Relaxed surfaces of NaWO3 (Pnma)

Miller indices refer to the conventional cell with roughly a = 5.5 Å, b = 7.7 Å, c = 5.4 Å. A slab's termination, or an adsorbate's site, needn't be the most stable one. Unless it was free, the lattice is the bulk crystal's, which may come from another functional.

A (010) slab (8 Na, 24 O and 8 W atoms), relaxed in r2SCAN with the first 20 atoms held:
40
Lattice="5.4406 0 0 0 5.4451 0 0 0 28.4601" pbc="T T F"
Na 2.727 0.039 11.283
O 2.841 2.706 11.283
Na 5.434 2.761 11.283
O 5.32 5.429 11.283
O 1.186 1.535 13.134
O 1.535 4.258 13.134
W 0 0 13.219
W 2.72 2.723 13.219
O 3.906 1.187 13.304
O 4.255 3.91 13.304
O 0.12 0.017 15.156
Na 0.007 2.684 15.156
O 2.6 2.739 15.156
Na 2.714 5.406 15.156
O 3.906 1.187 17.007
O 4.255 3.91 17.007
W 0 0 17.092
W 2.72 2.723 17.092
O 1.186 1.535 17.177
O 1.535 4.258 17.177
O 0.181 0.034 7.483
Na 0.092 2.67 7.532
O 2.543 2.759 7.483
Na 2.633 5.39 7.532
W 0.006 0 9.294
O 3.895 1.176 9.264
W 2.715 2.723 9.294
O 4.268 3.898 9.265
O 1.176 1.547 9.49
O 1.546 4.27 9.491
O 2.828 2.711 19.043
O 5.333 5.433 19.043
Na 2.713 0.023 19.05
Na 0.007 2.746 19.05
W 5.429 0.002 20.911
W 2.731 2.725 20.911
O 1.344 1.377 20.981
O 1.376 4.1 20.981
O 4.065 1.347 21.084
O 4.095 4.069 21.084

A (101) slab (12 Na, 36 O and 12 W atoms), relaxed in r2SCAN with the first 20 atoms held:
60
Lattice="7.6974 0 0 0 7.7457 0 0 0 24.7204" pbc="T T F"
O 0.254 0.085 11.291
Na 1.964 1.936 11.314
Na 5.804 1.936 11.323
O 0.254 3.788 11.291
O 3.61 3.958 11.291
Na 1.9 5.809 11.268
Na 5.758 5.809 11.259
O 3.61 7.661 11.291
O 5.783 3.958 12.969
O 5.783 7.661 12.969
O 3.932 1.936 13.118
O 0.106 5.809 13.142
W 0.009 0 13.215
W 3.858 0 13.215
W 0.009 3.873 13.215
W 3.858 3.873 13.215
O 7.61 1.936 13.289
O 3.785 5.809 13.312
O 1.934 0.085 13.462
O 1.934 3.788 13.462
O 4.132 0.147 7.537
Na 5.797 1.936 7.538
O 4.132 3.726 7.537
O 7.427 4.041 7.539
Na 5.74 5.809 7.495
O 7.427 7.577 7.539
Na 1.654 5.809 7.605
Na 2.072 1.936 7.708
O 1.929 3.984 9.126
O 1.929 7.635 9.126
W 3.868 0.003 9.321
O 0.099 1.936 9.252
W 3.868 3.87 9.321
W 7.681 3.878 9.327
O 3.987 5.809 9.302
W 7.681 7.74 9.327
O 3.71 1.936 9.52
O 7.614 5.809 9.559
O 5.778 0.117 9.689
O 5.778 3.756 9.689
Na 5.808 1.936 15.149
Na 1.932 5.809 15.131
Na 5.746 5.809 15.112
O 4.064 0.064 15.152
Na 1.927 1.936 15.177
O 4.064 3.808 15.152
O 7.504 3.938 15.153
O 7.504 7.681 15.153
O 1.934 0.005 17.002
W 3.878 0.007 16.999
O 1.934 3.868 17.002
W 3.878 3.866 16.999
W 7.687 3.882 16.999
W 7.687 7.737 16.999
O 0.008 1.936 17.086
O 3.85 5.809 17.084
O 3.852 1.936 17.173
O 0.025 5.809 17.176
O 5.782 3.878 17.279
O 5.782 7.741 17.279

A (010) slab (32 Na, 96 O and 32 W atoms), relaxed in r2SCAN:
160
Lattice="5.4406 0 0 0 21.7803 0 0 0 30.3114" pbc="T T F"
O 0.162 0.29 7.424
Na 0.084 2.683 7.423
O 2.471 8.128 7.525
O 2.468 2.972 7.551
O 0.26 5.463 7.572
Na 2.65 5.472 7.586
Na 0.071 8.016 7.671
Na 2.701 10.636 7.677
W 5.439 0.016 9.13
O 3.999 12.198 9.089
O 4.125 20.363 9.143
O 4.16 9.469 9.236
O 4.146 14.954 9.194
O 4.031 17.672 9.183
O 3.982 1.308 9.286
W 2.708 2.714 9.294
O 4.2 3.989 9.298
O 3.992 6.715 9.287
W 2.714 8.194 9.342
O 1.276 12.363 9.292
O 1.43 15.074 9.327
O 1.319 17.782 9.33
W 0.018 5.434 9.36
W 5.431 10.992 9.424
W 2.738 13.691 9.374
W 5.429 16.387 9.381
W 2.745 19.09 9.434
O 1.416 20.477 9.384
O 1.479 9.671 9.511
O 1.276 1.461 9.57
O 1.25 6.923 9.643
O 1.459 4.198 9.69
Na 2.709 0.144 11.177
Na 5.423 2.729 11.233
O 2.869 13.518 11.231
O 5.302 16.331 11.231
Na 0.034 19.222 11.219
O 2.944 2.724 11.349
Na 2.729 5.478 11.304
Na 5.428 8.177 11.31
O 5.262 10.787 11.311
Na 0.021 13.667 11.326
Na 2.71 16.393 11.279
O 2.888 19.004 11.255
O 5.244 21.716 11.267
O 5.195 5.43 11.376
O 2.931 8.16 11.356
Na 2.731 10.816 11.365
O 1.516 15.101 13.035
O 1.211 1.501 13.072
O 1.505 4.219 13.131
O 1.207 6.933 13.127
O 1.514 9.652 13.144
O 1.196 12.372 13.078
O 1.209 17.834 13.055
O 1.517 20.563 13.062
W 2.72 2.708 13.234
W 2.718 13.579 13.194
W 0.004 16.324 13.185
W 2.722 19.043 13.218
W 5.44 21.76 13.151
W 5.435 5.426 13.266
W 2.722 8.147 13.252
W 5.439 10.86 13.266
O 3.927 12.068 13.327
O 4.234 14.798 13.271
O 3.928 17.521 13.301
O 4.245 20.244 13.33
O 3.928 1.191 13.358
O 4.227 3.92 13.434
O 3.931 6.638 13.438
O 4.225 9.355 13.413
O 0.183 0.019 15.124
O 2.536 13.602 15.129
Na 2.72 16.245 15.127
O 0.196 16.33 15.11
Na 0.007 18.995 15.126
O 2.522 19.054 15.124
Na 2.717 21.714 15.118
Na 5.438 2.626 15.154
O 2.536 2.712 15.183
O 0.196 5.439 15.201
Na 2.72 5.355 15.185
Na 0.007 8.105 15.186
O 2.522 8.164 15.188
Na 2.717 10.824 15.193
O 0.183 10.909 15.187
Na 5.438 13.516 15.157
O 4.227 14.81 16.877
O 3.931 17.528 16.873
O 4.225 20.245 16.898
O 3.927 1.178 16.985
O 4.234 3.908 17.041
O 3.928 6.631 17.01
O 4.245 9.354 16.981
O 3.928 12.081 16.953
W 5.435 16.316 17.046
W 5.439 21.751 17.045
W 2.718 2.689 17.118
W 0.004 5.434 17.127
W 2.722 8.152 17.093
W 2.72 13.598 17.078
W 2.722 19.037 17.06
O 1.196 1.482 17.234
O 1.517 9.673 17.25
W 5.44 10.87 17.161
O 1.211 12.391 17.239
O 1.505 15.109 17.18
O 1.207 17.823 17.185
O 1.514 20.542 17.167
O 1.516 4.211 17.277
O 1.209 6.944 17.256
O 5.195 16.32 18.935
Na 2.731 21.706 18.947
Na 0.021 2.776 18.985
Na 2.71 5.503 19.032
O 5.244 10.826 19.045
O 2.944 13.614 18.963
Na 2.729 16.368 19.007
O 2.931 19.05 18.956
Na 5.428 19.067 19.002
O 5.262 21.678 19
O 2.869 2.627 19.08
O 5.302 5.44 19.08
O 2.888 8.113 19.056
Na 0.034 8.332 19.093
Na 2.709 11.034 19.134
Na 5.423 13.619 19.079
O 1.459 15.088 20.622
O 1.276 12.351 20.741
O 1.25 17.813 20.668
O 1.479 20.562 20.8
W 5.431 0.102 20.888
W 2.738 2.801 20.937
W 5.429 5.496 20.93
W 2.745 8.2 20.878
O 1.416 9.587 20.927
O 1.276 1.473 21.019
O 1.43 4.184 20.985
O 1.319 6.891 20.982
O 3.982 12.198 21.025
W 2.708 13.605 21.018
O 4.2 14.879 21.013
W 0.018 16.324 20.952
O 3.992 17.605 21.024
W 2.714 19.084 20.97
O 4.146 4.064 21.118
O 4.031 6.782 21.129
O 4.16 20.359 21.075
O 3.999 1.308 21.222
O 4.125 9.473 21.168
W 5.439 10.906 21.182
Na 0.071 18.906 22.64
Na 2.701 21.526 22.634
O 0.26 16.353 22.74
Na 2.65 16.362 22.726
O 2.468 13.862 22.76
O 2.471 19.018 22.786
O 0.162 11.181 22.888
Na 0.084 13.573 22.888
